Relaxed structures from a DFT study of one Xe atom in densified amorphous SiO2

They can include metastable forms, forms that only their symmetry keeps from distorting, and reference structures, such as a clean host or a free molecule. Many lattices were held, and may come from another functional. Learned potentials proposed many of the starting structures, and made any amorphous part.

A cell of the film with one added Xe (80 O, 40 Si and 1 Xe atoms), relaxed in r2SCAN+rVV10:
121
Lattice="11.391 0.0781 -0.3964 0.078 11.807 0.0343 -0.3978 0.0346 11.3801" pbc="T T T"
Si 10.96 3.848 -0.226
Si 6.996 1.033 -0.124
O 3.004 8.863 0.036
Si 4.1 0.878 0.17
Si 2.375 4.915 0.159
O 11.262 2.322 0.256
Si 6.597 3.963 0.328
O 7.697 5.158 0.311
O 7.335 2.524 0.422
Si 10.665 10.673 0.356
Si 4.381 9.604 0.504
O 0.86 10.282 0.65
O 3.937 11.156 0.651
O 2.331 6.3 1
O 9.853 9.427 0.977
O 10.458 4.628 1.123
O 7.184 11.72 1.082
O 2.882 3.785 1.178
O 10.235 0.127 1.265
O 4.352 1.745 1.518
O 5.53 4.09 1.545
Si 10.796 1.588 1.629
O 4.99 8.977 1.868
Si 4.183 3.287 1.977
O 8.796 7.428 2.233
O 9.666 2.499 2.355
O 6.323 6.657 2.403
Si 9.279 8.958 2.414
Si 9.797 4.11 2.522
Si 2.34 6.769 2.555
Si 7.16 11.315 2.644
O 1.313 8.029 2.658
O 8.373 4.828 2.764
O 8.031 9.937 2.843
Si 7.832 6.341 2.945
Si 5.268 7.789 2.924
O 0.632 1.354 3.056
O 3.821 7.121 3.1
O 5.62 11.206 3.178
O 2.991 0.382 3.391
O 7.779 0.739 3.409
O 3.889 3.545 3.541
O 2 5.511 3.527
O 10.502 8.938 3.498
O 0.986 10.595 3.717
O 10.733 4.409 3.804
Si 0.731 8.994 3.848
Si 1.466 0.298 3.939
Si 4.293 11.368 4.085
Si 2.884 4.474 4.428
O 5.893 8.284 4.354
O 7.858 6.585 4.542
O 3.612 9.948 4.498
Si 8.035 0.765 4.995
O 1.751 3.555 5.12
O 1.576 8.452 5.141
O 9.499 0.189 5.331
O 4.542 0.326 5.439
Si 6.83 7.464 5.42
O 1.413 0.708 5.51
Si 0.196 3.845 5.477
O 3.773 5.204 5.563
O 7.766 2.194 5.709
O 11.013 2.551 5.728
O 7.107 11.473 5.673
Si 2.85 9.253 5.753
O 5.969 6.451 6.318
O 9.935 7.083 6.347
O 5.851 3.808 6.37
O 7.699 8.449 6.385
O 4.079 8.468 6.501
O 10.071 9.7 6.539
Si 5.784 11.803 6.538
O 0.176 5.001 6.605
Si 5.027 5.18 6.588
Si 0.593 1.341 6.766
Si 9.934 11.284 6.78
Si 6.781 2.627 6.94
O 2.173 10.232 6.866
Si 9.221 8.394 6.959
Si 10.419 5.744 7.106
O 9.273 4.618 7.301
O 5.929 1.321 7.39
O 5.504 10.509 7.414
O -0.153 0.123 7.545
Si 4.781 9.128 7.807
O 8.798 11.549 7.914
O 1.376 2.076 8.002
O 4.548 5.257 8.132
Xe 1.997 7.001 8.098
O 7.54 3.075 8.293
O 3.049 0.227 8.426
Si 2.471 10.557 8.428
O 10.779 6.164 8.638
O 5.807 8.217 8.631
O 9.321 8.293 8.591
O 3.675 2.9 8.739
Si 8.533 4.269 8.699
O 3.628 9.529 8.858
Si 2.632 1.696 8.959
O 7.716 5.602 9.164
Si 4.135 4.316 9.369
O 1.304 10.295 9.516
Si 8.418 11.253 9.457
Si 10.291 7.402 9.571
O 7.444 9.996 9.65
O 9.49 3.831 9.936
Si 6.386 8.853 10.017
O 7.639 0.738 10.079
O 9.806 10.957 10.217
O 5.41 4.073 10.309
O 2.982 5.012 10.275
O 2.504 1.498 10.593
Si 7.85 6.292 10.636
O 0.138 8.16 10.569
O 5.08 1.009 10.685
O 9.404 6.768 10.775
O 6.967 7.613 10.841
Si 1.152 9.396 10.876
O 5.228 9.539 10.881
O 0.513 4.523 11.022

A cell of the film with one added Xe (80 O, 40 Si and 1 Xe atoms), relaxed in r2SCAN+rVV10:
121
Lattice="11.391 0.0781 -0.3964 0.078 11.807 0.0343 -0.3978 0.0346 11.3801" pbc="T T T"
Si 7.045 1.081 -0.171
Si 10.883 4.128 0.003
Si 4.16 0.883 0.104
Si 2.359 5.026 0.111
O 2.985 8.947 0.122
O 7.346 2.627 0.245
Si 6.583 4.066 0.248
O 7.668 5.283 0.292
Si 10.628 10.738 0.37
O 11.315 2.654 0.529
Si 4.414 9.612 0.521
O 0.843 10.458 0.647
O 4.032 11.177 0.626
O 2.936 3.827 1.011
O 2.496 6.379 0.994
O 10.151 0.314 1.079
O 9.938 9.505 1.129
O 7.188 11.835 1.107
O 4.365 1.765 1.443
O 10.391 4.855 1.371
O 5.562 4.103 1.507
Si 10.749 1.688 1.682
Si 4.193 3.309 1.87
O 5.013 8.979 1.885
O 8.688 7.47 2.169
O 9.636 2.562 2.481
O 6.228 6.652 2.478
Si 9.231 8.966 2.467
Si 2.34 6.791 2.556
Si 9.729 4.176 2.697
O 1.213 7.957 2.665
Si 7.128 11.361 2.655
O 8.264 4.839 2.835
Si 7.768 6.374 2.938
O 8.011 9.99 2.853
O 0.592 1.254 3.031
Si 5.223 7.829 2.999
O 3.744 7.245 3.213
O 5.602 11.164 3.188
O 2.991 0.219 3.256
O 3.859 3.509 3.43
O 2.005 5.474 3.442
O 7.678 0.778 3.48
O 10.412 8.839 3.591
O 0.911 10.493 3.629
Si 1.469 0.167 3.806
Si 0.635 8.91 3.861
O 10.625 4.448 4.015
Si 4.275 11.315 4.097
Si 2.881 4.431 4.339
O 5.875 8.309 4.426
O 7.9 6.68 4.518
O 3.606 9.908 4.6
O 1.742 3.517 5.021
Si 7.962 0.727 5.062
O 1.481 8.42 5.17
O 9.442 0.141 5.289
O 4.532 0.347 5.415
O 1.524 0.597 5.354
Si 6.837 7.45 5.444
Si 0.242 3.816 5.547
O 3.799 5.14 5.456
O 11.12 2.469 5.734
O 7.064 11.408 5.748
O 7.721 2.142 5.818
Si 2.779 9.165 5.785
O 5.988 6.363 6.265
O 9.964 6.963 6.377
O 10.076 9.603 6.44
O 5.773 3.735 6.527
O 7.71 8.372 6.458
Si 0.73 1.203 6.612
Si 4.977 5.148 6.561
O 3.859 8.202 6.556
Si 5.701 11.714 6.567
O 0.366 4.947 6.706
Si 9.978 11.189 6.68
Si 9.261 8.304 6.945
O 2.183 10.184 6.909
Si 6.743 2.562 7.058
Si 10.641 5.748 7.208
O 5.289 10.329 7.265
O 0.042 11.749 7.326
O 5.915 1.207 7.476
O 9.553 4.605 7.589
O 1.697 1.872 7.73
Si 4.649 8.926 7.783
O 8.912 11.472 7.88
O 4.356 5.357 8.04
O 7.586 3.098 8.344
O 3.276 0.087 8.487
Si 2.526 10.493 8.464
O 5.745 8.102 8.61
O 9.404 8.275 8.575
O 3.755 2.919 8.732
Si 8.551 4.307 8.815
Si 2.826 1.608 8.863
O 3.518 9.294 8.876
O -0.187 6.317 8.983
O 7.692 5.664 9.121
Xe 10.809 1.692 9.236
Si 4.034 4.415 9.304
O 7.28 10.043 9.396
Si 8.398 11.187 9.389
Si 10.438 7.461 9.556
O 1.341 10.393 9.557
Si 6.358 8.847 9.926
O 7.691 0.692 10.059
O 2.791 5.091 10.102
O 9.328 4.056 10.235
O 9.671 10.712 10.246
O 5.308 4.295 10.286
O 2.579 1.466 10.494
O 5.138 1.029 10.621
Si 7.911 6.357 10.589
O 0.18 8.276 10.648
O 9.505 6.742 10.687
O 7.127 7.74 10.777
Si 1.167 9.523 10.933
O 5.218 9.481 10.855
O 0.404 4.791 11.175

A cell of the film with one added Xe (80 O, 40 Si and 1 Xe atoms), relaxed in r2SCAN+rVV10:
121
Lattice="11.391 0.0781 -0.3964 0.078 11.807 0.0343 -0.3978 0.0346 11.3801" pbc="T T T"
Si 11.035 3.871 -0.201
Si 6.983 1.094 -0.116
Si 2.294 4.973 -0.027
Si 4.13 0.804 0.128
Si 6.478 4.112 0.085
O 3.037 8.863 0.134
O 7.648 5.236 0.21
O 7.169 2.656 0.273
Si 10.716 10.736 0.37
Si 4.449 9.562 0.562
O -0.001 2.271 0.656
O 0.921 10.394 0.7
O 4.028 11.115 0.712
O 2.733 3.674 0.805
O 2.266 6.246 0.973
O 9.93 9.492 1.006
O 5.248 4.263 1.139
O 7.094 0.094 1.161
O 10.246 0.202 1.242
O 10.765 4.675 1.195
O 4.347 1.768 1.409
Si 10.873 1.632 1.622
Si 4.027 3.323 1.679
O 5.065 8.963 1.932
O 8.797 7.536 2.146
O 9.754 2.583 2.321
O 6.371 6.631 2.391
Si 9.305 9.03 2.413
Si 9.976 4.186 2.531
Si 2.306 6.767 2.509
O 8.607 5.001 2.598
O 1.319 8.057 2.624
Si 7.171 11.356 2.714
O 8.04 9.975 2.826
Si 7.915 6.414 2.878
Si 5.284 7.719 2.94
O 3.821 7.062 2.996
O 0.687 1.34 3.065
O 3.606 3.575 3.199
O 5.648 11.188 3.267
O 3.045 0.33 3.445
O 10.503 8.952 3.521
O 7.84 0.666 3.581
O 1.915 5.584 3.553
Xe 6.51 3.348 3.732
O 1.02 10.575 3.715
Si 0.733 8.984 3.841
Si 1.505 0.272 3.948
O 10.771 4.424 3.91
Si 4.331 11.342 4.193
Si 2.847 4.47 4.294
O 5.856 8.147 4.418
O 7.955 6.611 4.481
O 3.672 9.922 4.673
O 1.81 3.532 5.096
O 1.549 8.407 5.135
Si 8.059 0.623 5.171
O 3.963 5.063 5.295
Si 6.88 7.353 5.428
O 9.628 11.886 5.436
O 4.617 0.358 5.51
O 1.432 0.661 5.521
Si 0.286 3.845 5.54
O 11.078 2.552 5.776
Si 2.811 9.152 5.82
O 7.122 11.321 5.821
O 7.814 2.003 5.988
O 6.09 6.244 6.286
O 9.953 6.985 6.39
O 7.717 8.335 6.429
Si 5.015 5.065 6.518
O 0.392 5.029 6.643
O 3.886 8.198 6.613
O 10.09 9.623 6.636
Si 5.772 11.675 6.648
O 5.775 3.637 6.696
Si 0.627 1.295 6.78
O 2.128 10.127 6.933
Si 10.004 11.212 6.86
Si 9.241 8.297 7.008
Si 6.787 2.472 7.168
Si 10.667 5.768 7.186
O 5.323 10.311 7.334
O -0.082 0.067 7.579
O 5.972 1.126 7.605
O 9.63 4.571 7.551
Si 4.67 8.924 7.844
O 4.207 5.329 7.891
O 1.44 2.015 7.992
O 8.873 11.584 7.965
O 3.129 0.155 8.392
O 7.663 3.03 8.392
Si 2.493 10.501 8.469
O 9.35 8.212 8.642
O 5.789 8.121 8.662
O 3.647 2.908 8.821
Si 8.638 4.241 8.778
Si 2.684 1.624 8.949
O -0.155 6.354 8.949
O 3.545 9.359 8.915
O 7.814 5.617 9.089
Si 4.012 4.438 9.215
O 7.378 10.069 9.534
Si 8.437 11.275 9.487
Si 10.448 7.423 9.578
O 1.353 10.352 9.601
O 5.414 4.332 10.008
Si 6.427 8.855 9.979
O 9.409 3.813 10.136
O 2.894 5.209 10.102
O 7.709 0.749 10.179
O 9.818 10.915 10.231
O 5.104 0.918 10.631
O 2.507 1.337 10.554
Si 7.957 6.313 10.56
O 9.558 6.643 10.704
O 0.18 8.251 10.674
O 0.437 4.591 10.814
O 7.199 7.707 10.769
O 5.269 9.46 10.907
Si 1.213 9.462 10.963

A cell of the film with one added Xe (80 O, 40 Si and 1 Xe atoms), relaxed in r2SCAN+rVV10:
121
Lattice="11.391 0.0781 -0.3964 0.078 11.807 0.0343 -0.3978 0.0346 11.3801" pbc="T T T"
Si 6.99 1.011 0.037
Si 6.597 4.027 0.134
Si 2.364 5.013 0.126
O 7.767 5.166 0.142
O 3.064 8.863 0.122
Si 4.118 0.846 0.196
O 0.08 2.416 0.399
O 7.29 2.574 0.362
Si 10.714 10.604 0.355
Si 4.445 9.585 0.579
O 0.892 10.181 0.741
O 4.008 11.137 0.743
O 10.389 0.292 0.827
O 10.507 4.718 0.962
O 2.307 6.365 0.987
O 2.807 3.817 1.114
O 9.847 9.539 1.183
Si 11.061 1.66 1.319
O 5.462 4.18 1.289
O 7.085 11.775 1.322
O 4.336 1.795 1.491
Si 4.171 3.36 1.849
O 5.073 8.924 1.915
O 9.911 2.516 2.108
O 8.816 7.417 2.325
Si 9.912 4.122 2.358
O 6.366 6.585 2.402
Si 2.35 6.755 2.542
Si 9.278 8.942 2.556
O 0.952 1.264 2.668
O 8.462 4.787 2.653
O 1.321 7.981 2.688
Si 7.067 11.246 2.844
Si 5.302 7.702 2.943
Si 7.868 6.263 2.956
O 7.986 9.881 2.991
O 3.84 7.063 3.072
O 3.167 0.301 3.428
O 3.985 3.658 3.426
O 5.598 10.97 3.43
O 1.977 5.484 3.466
O 10.557 8.857 3.579
O 1.286 10.461 3.604
O 7.47 0.747 3.656
O 10.827 4.388 3.661
Si 1.598 0.248 3.777
Xe 10.22 11.759 3.769
Si 0.785 8.937 3.874
Si 2.934 4.498 4.336
Si 4.304 11.27 4.322
O 5.869 8.125 4.415
O 7.838 6.412 4.571
O 3.643 9.864 4.781
O 1.845 3.526 5.023
Si 7.586 0.945 5.244
O 1.504 8.395 5.235
O 1.451 0.725 5.341
Si 0.3 3.904 5.359
O 3.753 5.303 5.464
Si 6.827 7.313 5.462
O 4.466 0.325 5.644
O 6.927 2.354 5.617
O 11.138 2.643 5.686
Si 2.754 9.148 5.921
O 9.012 0.955 5.967
O 6.97 11.455 5.978
O 10.07 7.328 6.177
O 0.299 5.172 6.368
O 5.977 6.328 6.401
O 7.669 8.329 6.401
O 9.677 10.025 6.428
Si 0.66 1.338 6.635
Si 4.797 5.281 6.685
O 3.817 8.188 6.717
Si 5.614 11.73 6.826
O 5.358 3.789 6.9
Si 10.589 5.961 6.897
Si 9.215 8.534 6.859
Si 9.736 11.581 6.907
O 2.101 10.187 6.999
Si 6.438 2.649 7.137
O 9.416 4.86 7.178
O -0.19 0.142 7.334
O 5.262 10.32 7.481
O 5.806 1.246 7.716
O 1.476 1.935 7.914
Si 4.604 8.912 7.94
O 7.633 3.147 8.104
O 4.11 5.544 8.123
O 8.869 11.748 8.227
O 3.177 0.171 8.491
Si 8.598 4.379 8.491
O 9.465 8.373 8.468
Si 2.478 10.545 8.538
O -0.234 6.329 8.748
O 5.702 8.066 8.733
O 3.554 2.998 8.848
Si 2.675 1.657 8.971
O 7.74 5.675 8.998
O 3.466 9.352 8.994
Si 4.046 4.466 9.331
Si 10.474 7.459 9.388
O 7.329 9.981 9.462
Si 8.415 11.145 9.616
O 9.549 3.939 9.743
O 1.325 10.44 9.662
Si 6.385 8.812 10.012
O 5.465 4.197 10.073
O 9.763 10.535 10.241
O 3.045 5.199 10.345
O 7.734 0.567 10.411
Si 7.961 6.31 10.483
O 9.549 6.725 10.521
O 0.291 8.162 10.495
O 2.519 1.411 10.596
O 5.118 0.953 10.738
O 0.539 4.724 10.845
O 7.159 7.664 10.809
Si 1.232 9.4 10.931
O 5.276 9.51 10.929
Si 10.618 4.03 10.96

A cell of the film with one added Xe (80 O, 40 Si and 1 Xe atoms), relaxed in r2SCAN+rVV10:
121
Lattice="11.6422 0.1301 0.0149 0.13 11.452 -0.1312 0.0149 -0.1336 11.8548" pbc="T T T"
O 8.411 1.806 0.017
Si 2.759 4.303 -0.015
O 10.115 4.636 -0.006
Si 9.23 5.991 0.168
O 0.312 7.132 0.205
Si 2.793 1.478 0.305
Si 11.338 3.612 0.276
O 7.658 5.677 0.365
O 10.33 11.4 0.474
O 4.052 0.523 0.627
O 3.137 5.714 0.692
O 3.205 2.973 0.819
Si 5.675 11.444 0.769
Si 3.608 7.249 0.945
Si 6.718 4.5 0.991
O 1.51 0.936 1.113
O 5.221 7.383 1.067
Si 6.333 8.542 1.296
Si 7.851 1.879 1.532
O 9.728 6.77 1.506
O 5.636 10.008 1.555
O 6.458 1.068 1.69
Si 11.319 7.035 1.704
O 7.675 3.45 1.778
O 11.299 3.267 1.863
Si 10.116 11.481 2.066
O 5.703 4.864 2.214
O 0.359 5.592 2.323
O 2.981 7.825 2.328
O 2.313 10.351 2.413
O 9.015 1.306 2.496
Si 1.336 0.255 2.552
O 7.219 8.074 2.564
O 9.393 10.205 2.736
O 11.541 8.199 2.783
O 11.564 11.528 2.751
Si 11.426 4.392 3.037
Si 2.796 9.104 3.309
O 1.823 1.29 3.697
O 9.99 4.614 3.722
Si 5.875 4.365 3.763
O 5.753 2.759 4.023
O 0.955 3.801 4.032
Si 7.63 7.91 4.123
O 4.156 9.566 4.052
O 7.344 4.748 4.288
O 8.822 6.832 4.357
Si 0.181 8.232 4.365
Si 9.393 10.151 4.369
O 1.696 8.791 4.459
O 10.995 2.087 4.605
Si 0.939 2.302 4.608
O 4.697 5.074 4.597
Si 8.831 5.229 4.652
O 8.078 9.328 4.753
O 5.412 0.283 4.891
O 10.722 9.409 4.918
O 9.152 0.198 5.087
O 6.4 7.482 5.056
Si 5.442 1.851 5.32
O 0.112 6.869 5.255
Si 4.549 10.556 5.271
O 2.311 5.503 5.623
Si 10.219 1.227 5.719
Si 3.875 5.722 5.806
O 4.014 2.275 5.948
O 4.036 7.341 5.878
O 3.235 11.285 5.904
O 1.518 2.173 6.093
O 9.097 4.758 6.183
Si 5.464 7.998 6.261
O 11.393 0.387 6.439
Si 1.062 6.177 6.385
O 5.314 9.606 6.361
Si 2.836 1.361 6.56
O 6.446 2.078 6.553
O 9.496 2.216 6.752
O 0.365 4.946 7.148
O 4.415 5.179 7.252
Si 9.153 3.669 7.381
O 1.524 7.247 7.511
O 0.568 9.63 7.639
O 5.927 7.302 7.669
Xe 9.24 7.541 7.653
Si 11.38 11.122 7.738
O 9.769 10.766 7.779
Si 6.763 2.221 8.132
O 2.743 1.292 8.156
O 7.771 3.485 8.191
Si 5.051 6.134 8.41
O 7.417 0.803 8.548
Si 1.246 8.483 8.514
O 10.187 4.035 8.56
Si 0.089 4.359 8.629
Si 8.613 11.137 8.862
O 0.324 0.506 8.965
O 1.004 3.086 9.008
Si 1.546 1.568 9.214
O 5.553 2.594 9.168
O 2.618 9.057 9.174
O 3.914 6.852 9.303
O 5.852 5.191 9.444
O 7.763 9.841 9.382
O 0.275 5.527 9.736
O 0.204 8.1 9.704
Si 3.767 8.292 10.022
O 5.201 9.054 9.987
O 9.496 0.281 10.074
Si 5.241 3.857 10.154
O 3.638 4.057 10.44
Si 6.641 9.591 10.525
O 2.299 1.368 10.631
Si 11.358 6.949 10.559
O 9.733 6.788 10.767
O 6.392 11.052 11.186
O 11.006 2.118 11.313
Si 9.828 1.007 11.425
O 3.221 8.055 11.532
O 5.954 3.683 11.605
O 1.156 3.97 11.701
O 7.158 8.596 11.731

A cell of the film with one added Xe (80 O, 40 Si and 1 Xe atoms), relaxed in r2SCAN+rVV10:
121
Lattice="11.6422 0.1301 0.0149 0.13 11.452 -0.1312 0.0149 -0.1336 11.8548" pbc="T T T"
O 8.359 1.983 0.037
Si 2.802 4.329 -0.016
O 10.148 4.63 0.005
Si 9.226 5.967 0.11
O 0.281 7.056 0.122
Si 2.867 1.547 0.338
Si 11.358 3.598 0.334
O 7.657 5.663 0.327
O 10.012 11.446 0.489
O 4.059 0.503 0.618
O 3.146 5.734 0.72
Si 5.69 11.438 0.749
O 3.371 3.029 0.78
Si 3.655 7.263 0.928
Si 6.699 4.527 0.994
O 5.255 7.382 1.148
O 1.614 1.203 1.277
Si 6.368 8.55 1.304
O 9.702 6.805 1.423
Si 7.811 1.945 1.563
Si 11.295 7.029 1.642
O 5.668 10.016 1.555
O 6.443 1.089 1.663
O 11.249 3.283 1.925
O 7.625 3.505 1.853
Si 9.902 0.103 2.223
O 5.693 4.911 2.217
O 2.958 7.952 2.22
O 0.297 5.594 2.318
O 7.306 8.117 2.546
O 2.309 10.486 2.522
Si 1.329 0.388 2.621
O 8.943 1.374 2.567
O 11.527 8.197 2.723
O 11.401 0.212 2.779
O 9.402 10.25 2.788
Si 11.371 4.418 3.086
Si 2.789 9.16 3.292
O 1.784 1.335 3.842
Si 5.875 4.369 3.753
O 9.952 4.636 3.809
O 5.742 2.76 4.016
O 0.898 3.852 4.097
Si 7.634 7.937 4.123
O 4.151 9.564 4.066
O 7.318 4.759 4.349
Si 0.182 8.188 4.312
O 8.802 6.854 4.432
O 1.696 8.744 4.414
Si 9.412 10.146 4.414
O 4.673 5.075 4.549
O 10.969 2.117 4.672
Si 0.902 2.368 4.713
Si 8.794 5.255 4.739
O 8.092 9.33 4.8
O 5.406 0.282 4.929
O 6.328 7.527 4.948
O 10.746 9.372 4.909
O 9.163 0.181 5.154
O 0.119 6.8 5.178
Si 5.423 1.862 5.322
Si 4.535 10.551 5.294
O 2.336 5.406 5.636
Si 10.201 1.24 5.774
Si 3.894 5.673 5.803
O 3.983 2.276 5.931
O 4.032 7.291 5.926
O 3.216 11.286 5.916
O 1.497 2.22 6.194
Si 5.467 7.974 6.233
O 9.035 4.838 6.297
Si 1.056 6.099 6.317
O 5.286 9.578 6.379
O 11.38 0.412 6.495
Si 2.825 1.364 6.583
O 6.413 2.131 6.559
O 9.447 2.241 6.765
O 0.326 4.907 7.12
O 4.524 5.093 7.197
Si 9.12 3.679 7.435
O 1.541 7.197 7.393
O 6.056 7.229 7.575
O 0.634 9.619 7.595
Si 11.421 11.088 7.766
O 9.829 10.677 7.86
Si 6.746 2.177 8.141
O 2.781 1.258 8.185
O 7.767 3.425 8.27
Si 5.172 6.069 8.33
Si 1.258 8.4 8.413
O 7.375 0.714 8.452
O 10.19 4.004 8.592
Si 0.102 4.295 8.604
Si 8.621 11.124 8.853
O 0.366 0.464 8.998
O 1.018 3.033 8.99
O 2.642 8.925 9.088
Si 1.581 1.535 9.241
O 5.548 2.545 9.201
O 4.014 6.803 9.174
O 5.925 5.143 9.413
O 7.834 9.806 9.403
O 0.126 7.936 9.49
O 0.331 5.421 9.737
Si 3.847 8.221 9.91
O 5.252 9.039 9.878
O 9.414 0.462 10.029
Si 5.256 3.848 10.149
O 3.654 4.118 10.414
Si 11.338 6.853 10.469
Si 6.664 9.568 10.498
O 2.315 1.392 10.677
O 9.711 6.698 10.652
O 6.398 11.027 11.163
Si 9.721 1.096 11.432
O 11.006 2.09 11.397
O 3.365 7.965 11.429
Xe 0.98 9.976 11.533
O 5.946 3.694 11.613
O 7.145 8.569 11.712
O 1.2 3.919 11.772

A cell of the film with one added Xe (80 O, 40 Si and 1 Xe atoms), relaxed in r2SCAN+rVV10:
121
Lattice="11.6422 0.1301 0.0149 0.13 11.452 -0.1312 0.0149 -0.1336 11.8548" pbc="T T T"
O 7.075 8.682 -0.083
O 8.474 1.699 0.009
Si 2.761 4.348 -0.024
O 10.104 4.757 -0.008
Si 9.174 6.086 0.134
O 0.248 7.237 0.134
Si 2.802 1.546 0.348
Si 11.323 3.735 0.29
O 7.624 5.703 0.395
O 3.109 5.774 0.647
O 10.584 11.547 0.562
O 4.008 0.557 0.768
O 3.231 3.044 0.833
Si 5.629 11.434 0.822
Si 3.566 7.303 0.897
Si 6.735 4.487 1.028
O 1.477 1.085 1.14
O 5.155 7.366 1.168
Si 6.282 8.514 1.329
O 9.671 6.909 1.446
Si 7.875 1.847 1.505
Si 11.269 7.117 1.639
O 5.638 10.001 1.618
O 6.468 1.066 1.667
O 7.752 3.43 1.717
O 11.196 3.334 1.862
Si 10.079 0.124 2.242
O 0.263 5.637 2.229
O 2.823 7.901 2.205
O 5.745 4.714 2.308
O 2.199 10.437 2.349
O 9 1.304 2.525
O 7.23 7.95 2.493
Si 1.333 0.398 2.582
O 9.568 10.21 2.65
O 11.529 8.214 2.773
O 11.458 0.252 3.04
Si 11.343 4.471 3.02
Si 2.673 9.161 3.202
O 1.863 1.433 3.711
Si 5.926 4.169 3.844
O 9.937 4.719 3.76
O 4.033 9.641 3.914
O 0.908 3.903 3.974
Si 7.558 7.932 4.066
O 5.986 2.56 4.171
Si 9.463 10.139 4.272
O 7.322 4.723 4.416
Si 0.173 8.2 4.358
O 1.656 8.832 4.421
O 8.704 6.875 4.501
O 8.078 9.388 4.453
Si 0.94 2.431 4.612
O 4.636 4.72 4.63
O 11.001 2.201 4.661
Si 8.795 5.274 4.75
O 6.228 7.703 4.921
O 10.686 9.327 4.947
O 5.31 0.119 5.042
O 9.244 0.172 5.042
O 0.164 6.817 5.216
Si 4.249 10.511 5.258
Si 5.5 1.682 5.449
O 3.908 7.019 5.641
Si 10.233 1.258 5.716
O 2.22 5.212 5.731
Si 3.796 5.415 5.797
O 3.004 11.391 5.819
O 4.075 2.269 5.935
O 1.542 2.355 6.096
Si 5.175 7.875 6.119
O 9.128 4.86 6.283
Si 1.046 6.099 6.388
O 4.583 9.369 6.365
O 11.423 0.476 6.469
Si 2.816 1.465 6.538
O 9.398 2.23 6.686
O 6.424 1.74 6.768
Xe 7.246 9.992 7.027
O 0.205 4.995 7.195
O 4.344 5.01 7.282
Si 9.12 3.67 7.386
O 1.577 7.21 7.447
O 5.786 7.169 7.47
O 0.696 9.65 7.541
Si 11.513 11.142 7.743
O 9.929 10.757 7.9
O 2.826 1.41 8.139
O 7.687 3.526 8.107
Si 6.827 2.165 8.278
Si 5.006 6.039 8.355
Si 1.297 8.466 8.431
O 10.156 3.912 8.601
Si 11.673 4.468 8.675
O 7.697 0.958 8.908
O 0.496 0.501 8.956
O 1.033 3.124 9.018
O 2.665 9.026 9.117
Si 8.832 11.161 9.052
Si 1.64 1.625 9.224
O 5.593 2.549 9.276
O 3.922 6.819 9.263
O 5.852 5.166 9.417
O 0.172 8.086 9.555
O 0.191 5.517 9.757
O 5.33 8.997 9.847
O 8.045 9.914 9.778
Si 3.856 8.288 9.933
O 9.839 0.246 10.16
Si 5.247 3.857 10.183
O 3.641 4.077 10.434
Si 11.291 6.998 10.49
O 2.382 1.415 10.648
Si 6.68 9.589 10.583
O 9.658 6.853 10.691
O 6.23 11.016 11.2
O 11.04 2.265 11.288
Si 9.98 1.067 11.476
O 3.331 8.12 11.46
O 5.938 3.718 11.643
O 1.16 4.041 11.729

A cell of the film with one added Xe (80 O, 40 Si and 1 Xe atoms), relaxed in r2SCAN+rVV10:
121
Lattice="11.6422 0.1301 0.0149 0.13 11.452 -0.1312 0.0149 -0.1336 11.8548" pbc="T T T"
Si 2.771 4.223 -0.01
O 7.255 8.644 -0.024
Si 9.211 6.003 0.086
Si 2.784 1.392 0.215
Si 11.304 3.612 0.22
O 0.228 7.289 0.166
O 7.654 5.651 0.321
O 4.063 0.437 0.492
O 10.375 11.357 0.548
Si 5.681 11.38 0.734
O 3.191 2.864 0.788
O 3.192 5.587 0.77
O 1.491 0.808 0.986
Si 6.749 4.471 0.986
Si 3.637 7.13 1.019
O 5.245 7.336 1.139
Si 6.354 8.506 1.348
O 9.684 6.776 1.44
Si 7.845 1.827 1.495
O 6.422 1.056 1.641
O 5.623 9.966 1.552
O 7.727 3.409 1.72
Si 11.26 7.103 1.661
O 11.184 3.317 1.812
Si 10.111 11.458 2.125
O 5.77 4.821 2.238
O 0.327 5.644 2.218
O 2.265 10.249 2.31
O 2.972 7.721 2.377
Si 1.33 0.179 2.453
O 8.983 1.27 2.501
O 7.229 8.114 2.642
O 11.458 8.213 2.802
O 9.382 10.209 2.832
O 11.578 11.496 2.775
Si 11.415 4.45 2.961
Si 2.76 9.056 3.272
O 1.868 1.274 3.52
O 1.018 3.815 3.833
Si 5.963 4.361 3.795
O 10.059 4.688 3.792
O 4.113 9.587 3.972
O 5.913 2.761 4.106
Si 7.666 7.968 4.189
O 7.421 4.826 4.289
Si 0.99 2.317 4.405
O 8.907 6.941 4.376
Si 0.144 8.243 4.377
O 1.666 8.793 4.437
O 11.051 2.087 4.497
Si 9.395 10.2 4.468
O 4.726 5.027 4.583
Si 8.892 5.345 4.685
O 5.416 0.278 4.829
O 8.071 9.385 4.861
O 10.725 9.434 4.989
O 9.192 0.266 5.147
O 6.466 7.435 5.101
Si 4.523 10.568 5.185
O 0.108 6.877 5.266
Si 5.528 1.813 5.356
O 2.314 5.482 5.627
Si 10.284 1.329 5.692
Si 3.888 5.681 5.779
O 4.048 7.301 5.815
O 3.217 11.338 5.809
O 1.592 2.269 5.871
O 4.113 2.281 5.986
Si 5.458 7.972 6.232
O 5.294 9.573 6.224
O 9.115 4.992 6.253
Si 1.082 6.2 6.385
O 11.419 0.489 6.471
Si 2.827 1.427 6.453
O 6.533 1.891 6.607
O 9.607 2.419 6.654
O 0.369 4.999 7.178
O 4.456 5.153 7.22
Si 9.175 3.811 7.362
O 1.549 7.297 7.484
O 0.734 9.74 7.632
O 5.888 7.328 7.676
Si 11.407 11.142 7.73
O 9.824 10.677 7.782
O 2.516 1.454 8.014
O 7.776 3.528 8.099
Si 6.875 2.19 8.159
Si 5.052 6.112 8.394
Si 1.272 8.516 8.51
O 10.138 4.188 8.597
O 7.658 0.86 8.665
Si 11.696 4.589 8.681
Xe 4.799 11.224 8.664
Si 8.692 11.025 8.909
O 0.233 0.557 8.996
O 0.894 3.154 9.078
Si 1.438 1.636 9.187
O 5.669 2.615 9.185
O 3.855 6.751 9.27
O 2.626 8.961 9.301
O 7.787 9.727 9.37
O 5.864 5.203 9.45
O 11.732 8.303 9.599
O 0.297 5.625 9.761
Si 3.773 8.13 10.103
O 9.589 0.016 10.179
Si 5.273 3.858 10.159
O 5.288 8.735 10.193
O 3.661 4.016 10.442
O 2.289 1.373 10.541
Si 11.3 7.051 10.517
Si 6.724 9.431 10.58
O 9.678 6.827 10.685
O 6.485 10.908 11.216
O 10.976 2.084 11.304
Si 9.859 0.907 11.447
O 5.951 3.668 11.62
O 3.196 7.878 11.589
O 1.159 3.935 11.703
O 10.138 4.534 11.728
O 8.432 1.558 11.841
